Relaxed surfaces of BeLi2Pd2 (R-3m)

Miller indices refer to the conventional cell with roughly a = 4.0 Å, c = 12.9 Å. A slab's termination, or an adsorbate's site, needn't be the most stable one. Unless it was free, the lattice is the bulk crystal's, which may come from another functional.

A (0001) slab (3 Be, 6 Li and 6 Pd atoms), relaxed in r2SCAN:
15
Lattice="3.9887 0 0 -1.9943 3.4543 0 0 0 26.9736" pbc="T T F"
Li 0 0 7.095
Pd 1.994 1.151 8.356
Be 0 2.303 8.962
Pd 0 0 9.8
Li 1.994 1.151 10.943
Li 0 2.303 11.605
Pd 0 0 12.693
Be 1.994 1.151 13.487
Pd 0 2.303 14.28
Li 0 0 15.369
Li 1.994 1.151 16.031
Pd 0 2.303 17.173
Be 0 0 18.011
Pd 1.994 1.151 18.618
Li 0 2.303 19.879

A (0001) slab (2 Be, 4 Li and 4 Pd atoms), relaxed in RPBE:
10
Lattice="4.0574 0 0 -2.0287 3.5138 0 0 0 22.6755" pbc="T T F"
Li 0 0 7.136
Pd 2.029 1.171 8.365
Be 0 2.343 8.983
Pd 0 0 9.853
Li 2.029 1.171 11.024
Li 0 2.343 11.651
Pd 0 0 12.822
Be 2.029 1.171 13.693
Pd 0 2.343 14.311
Li 0 0 15.539

A (0001) slab with H added as an adsorbate (6 Be, 1 H, 12 Li and 12 Pd atoms), relaxed in RPBE with the first 18 atoms held:
31
Lattice="0 7.0277 0 -6.0861 3.5138 0 0 0 22.6755" pbc="T T F"
Li 0 0 5.886
Li -2.029 3.514 5.886
Li -4.057 7.028 5.886
Pd -2.029 1.171 7.115
Pd -4.057 4.685 7.115
Pd 0 4.685 7.115
Be -4.057 2.343 7.733
Be 0 2.343 7.733
Be -2.029 5.856 7.733
Pd 0 0 8.603
Pd -2.029 3.514 8.603
Pd -4.057 7.028 8.603
Li -2.029 1.171 9.774
Li -4.057 4.685 9.774
Li 0 4.685 9.774
Li -4.057 2.343 10.401
Li 0 2.343 10.401
Li -2.029 5.856 10.401
Pd -0.002 0.021 11.532
Pd -2.011 3.502 11.532
Pd -4.08 7.014 11.533
Be -4.062 4.685 12.404
Be -0.002 4.681 12.404
Be -2.031 8.198 12.403
Pd -2.031 5.854 13.012
Pd -4.061 9.369 13.012
Pd -0.006 2.339 13.149
Li -0.003 0.142 14.321
Li -1.907 3.44 14.321
Li -4.182 6.956 14.318
H -0.007 2.338 14.867

A (0001) slab with CO added as an adsorbate (6 Be, 1 C, 12 Li, 1 O and 12 Pd atoms), relaxed in RPBE with the first 18 atoms held:
32
Lattice="0 7.0277 0 -6.0861 3.5138 0 0 0 22.6755" pbc="T T F"
Li 0 0 5.886
Li -2.029 3.514 5.886
Li -4.057 7.028 5.886
Pd -2.029 1.171 7.115
Pd -4.057 4.685 7.115
Pd 0 4.685 7.115
Be -4.057 2.343 7.733
Be 0 2.343 7.733
Be -2.029 5.856 7.733
Pd 0 0 8.603
Pd -2.029 3.514 8.603
Pd -4.057 7.028 8.603
Li -2.029 1.171 9.774
Li -4.057 4.685 9.774
Li 0 4.685 9.774
Li -4.057 2.343 10.401
Li 0 2.343 10.401
Li -2.029 5.856 10.401
Pd 0 0.112 11.556
Pd -1.931 3.455 11.556
Pd -4.155 6.969 11.556
Be -4.04 4.674 12.385
Be 0 4.698 12.387
Be -2.046 8.188 12.385
Pd -2.027 5.854 12.948
Pd -4.059 9.368 12.948
Pd 0 2.343 13.407
Li -2.132 3.569 14.261
Li 0 6.916 14.26
Li -3.954 7.083 14.261
C 0 2.36 15.315
O 0 2.39 16.494

A (0001) slab with CO added as an adsorbate (6 Be, 1 C, 12 Li, 1 O and 12 Pd atoms), relaxed in RPBE with the first 18 atoms held:
32
Lattice="0 7.0277 0 -6.0861 3.5138 0 0 0 22.6755" pbc="T T F"
Li 0 0 5.886
Li -2.029 3.514 5.886
Li -4.057 7.028 5.886
Pd -2.029 1.171 7.115
Pd -4.057 4.685 7.115
Pd 0 4.685 7.115
Be -4.057 2.343 7.733
Be 0 2.343 7.733
Be -2.029 5.856 7.733
Pd 0 0 8.603
Pd -2.029 3.514 8.603
Pd -4.057 7.028 8.603
Li -2.029 1.171 9.774
Li -4.057 4.685 9.774
Li 0 4.685 9.774
Li -4.057 2.343 10.401
Li 0 2.343 10.401
Li -2.029 5.856 10.401
Pd -0.009 0.088 11.542
Pd -1.956 3.464 11.542
Pd -4.136 6.983 11.563
Be -4.045 4.676 12.389
Be -0.004 4.701 12.39
Be -2.079 8.171 12.357
Pd -4.066 2.354 12.96
Pd -2.025 5.845 12.961
Pd -6.073 5.866 13.297
Li -2.086 3.525 14.277
Li -0.02 6.976 14.277
Li -3.898 7.123 14.362
C -5.819 6.012 15.191
O -5.155 6.399 16.106
